Relaxed crystal structures

La2CuRhO6 (P21/c), relaxed in r2SCANh:
{"group": "P2_1/n", "cell": {"a": 5.53, "b": 5.585, "c": 7.819, "beta": 90.05}, "sites": [["La", "4e", 0.9909, 0.0461, 0.2501], ["Cu", "2b", 0.5, 0, 0], ["Rh", "2c", 0, 0.5, 0], ["O", "4e", 0.0826, 0.4842, 0.2524], ["O", "4e", 0.7056, 0.2909, 0.0439], ["O", "4e", 0.2083, 0.2076, 0.9558]]}

La2CuCoO6 (P21/c), relaxed in r2SCAN:
{"group": "P2_1/n", "cell": {"a": 5.486, "b": 5.415, "c": 7.747, "beta": 89.99}, "sites": [["La", "4e", 0.9965, 0.0217, 0.2503], ["Cu", "2b", 0.5, 0, 0], ["Co", "2c", 0, 0.5, 0], ["O", "4e", 0.0632, 0.4956, 0.2469], ["O", "4e", 0.7289, 0.2782, 0.034], ["O", "4e", 0.2199, 0.2317, 0.9665]]}

La2CuNiO6 (C2/m), relaxed in r2SCAN:
{"group": "C2/m", "cell": {"a": 9.386, "b": 5.406, "c": 5.499, "beta": 125.67}, "sites": [["La", "4i", 0.2496, 0, 0.747], ["Cu", "2a", 0, 0, 0], ["Ni", "2d", 0, 0.5, 0.5], ["O", "4i", 0.2556, 0, 0.1952], ["O", "8j", 0.0322, 0.255, 0.289]]}

La4Cu3RhO12 (P21/c), relaxed in r2SCAN:
{"group": "P2_1/n", "cell": {"a": 7.829, "b": 7.796, "c": 7.807, "beta": 90.2}, "sites": [["La", "4e", 0.7735, 0.254, 0.2637], ["La", "4e", 0.2655, 0.2518, 0.2688], ["Rh", "2a", 0, 0, 0], ["Cu", "2b", 0.5, 0, 0], ["Cu", "2c", 0.5, 0, 0.5], ["Cu", "2d", 0, 0, 0.5], ["O", "4e", 0.4616, 0.2498, 0.0303], ["O", "4e", 0.0346, 0.2501, 0.9545], ["O", "4e", 0.036, 0.0452, 0.2497], ["O", "4e", 0.2499, 0.9579, 0.9625], ["O", "4e", 0.5328, 0.0372, 0.7502], ["O", "4e", 0.7496, 0.9641, 0.4698]]}

La7Cu6RhO21 (R-3), relaxed in r2SCAN:
{"group": "R-3", "cell": {"a": 14.664, "c": 13.176}, "sites": [["La", "6c", 0, 0, 0.25], ["La", "18f", 0.2853, 0.8614, 0.2499], ["La", "18f", 0.7171, 0.1403, 0.25], ["Rh", "3a", 0, 0, 0], ["Rh", "3b", 0, 0, 0.5], ["Cu", "18f", 0.2858, 0.8567, -0.0002], ["Cu", "18f", 0.2848, 0.8562, 0.5], ["O", "18f", 0.1597, 0.9215, 0.2493], ["O", "18f", 0.4505, 0.774, 0.2512], ["O", "18f", 0.7282, 0.6343, 0.2501], ["O", "18f", 0.0179, 0.4937, 0.2496], ["O", "18f", 0.3002, 0.3484, 0.2509], ["O", "18f", 0.5938, 0.2024, 0.2501], ["O", "18f", 0.8735, 0.0636, 0.2489]]}

La7Cu6RhO21 (R-3), relaxed in r2SCAN:
{"group": "R-3", "cell": {"a": 5.541, "c": 92.298}, "sites": [["Cu", "3a", 0, 0, 0], ["Cu", "3b", 0, 0, 0.5], ["Cu", "6c", 0, 0, 0.072], ["Cu", "6c", 0, 0, 0.143], ["Cu", "6c", 0, 0, 0.2139], ["Cu", "6c", 0, 0, 0.2849], ["Rh", "6c", 0, 0, 0.3575], ["Cu", "6c", 0, 0, 0.4291], ["La", "6c", 0, 0, 0.0367], ["La", "6c", 0, 0, 0.1076], ["La", "6c", 0, 0, 0.1785], ["La", "6c", 0, 0, 0.2493], ["La", "6c", 0, 0, 0.3212], ["La", "6c", 0, 0, 0.394], ["La", "6c", 0, 0, 0.4646], ["O", "18f", 0.5737, 0.0026, 0.0363], ["O", "18f", 0.4437, 0.0003, 0.1075], ["O", "18f", 0.5561, 0, 0.1785], ["O", "18f", 0.4428, -0.0008, 0.2495], ["O", "18f", 0.5734, 0.0005, 0.3213], ["O", "18f", 0.4418, 0.0008, 0.3935], ["O", "18f", 0.5562, 0.0001, 0.4645]]}

La7Cu6RhO21 (P-1), relaxed in r2SCAN:
{"group": "P-1", "cell": {"a": 9.537, "b": 9.54, "c": 9.53, "alpha": 100.48, "beta": 100.43, "gamma": 100.5}, "sites": [["Cu", "1a", 0, 0, 0], ["Cu", "1h", 0.5, 0.5, 0.5], ["Rh", "2i", 0.3576, 0.9286, 0.2157], ["Cu", "2i", 0.7144, 0.8555, 0.4299], ["Cu", "2i", 0.0719, 0.7856, 0.6439], ["Cu", "2i", 0.4292, 0.715, 0.8591], ["Cu", "2i", 0.7866, 0.6417, 0.0714], ["Cu", "2i", 0.1428, 0.5725, 0.2867], ["La", "2i", 0.2447, 0.257, 0.2491], ["La", "2i", 0.9686, 0.1052, 0.6762], ["La", "2i", 0.6826, 0.9585, 0.1098], ["La", "2i", 0.3893, 0.8169, 0.5411], ["La", "2i", 0.1076, 0.6764, 0.9634], ["La", "2i", 0.8238, 0.5359, 0.3912], ["La", "2i", 0.5318, 0.4009, 0.8174], ["O", "2i", 0.1992, 0.97, 0.0726], ["O", "2i", 0.0821, 0.1949, 0.9708], ["O", "2i", 0.9757, 0.0843, 0.1955], ["O", "2i", 0.909, 0.8259, 0.512], ["O", "2i", 0.7986, 0.0492, 0.4], ["O", "2i", 0.6936, 0.9294, 0.6318], ["O", "2i", 0.6241, 0.6857, 0.9409], ["O", "2i", 0.5033, 0.9148, 0.8356], ["O", "2i", 0.4055, 0.7857, 0.0616], ["O", "2i", 0.3361, 0.545, 0.3721], ["O", "2i", 0.2194, 0.7732, 0.2676], ["O", "2i", 0.1152, 0.6543, 0.4822], ["O", "2i", 0.0514, 0.4025, 0.7996], ["O", "2i", 0.9446, 0.6212, 0.6879], ["O", "2i", 0.828, 0.511, 0.9064], ["O", "2i", 0.7651, 0.2567, 0.2244], ["O", "2i", 0.6579, 0.4799, 0.1169], ["O", "2i", 0.5394, 0.3688, 0.3339], ["O", "2i", 0.4835, 0.1142, 0.6406], ["O", "2i", 0.3685, 0.3412, 0.546], ["O", "2i", 0.2571, 0.2294, 0.764]]}
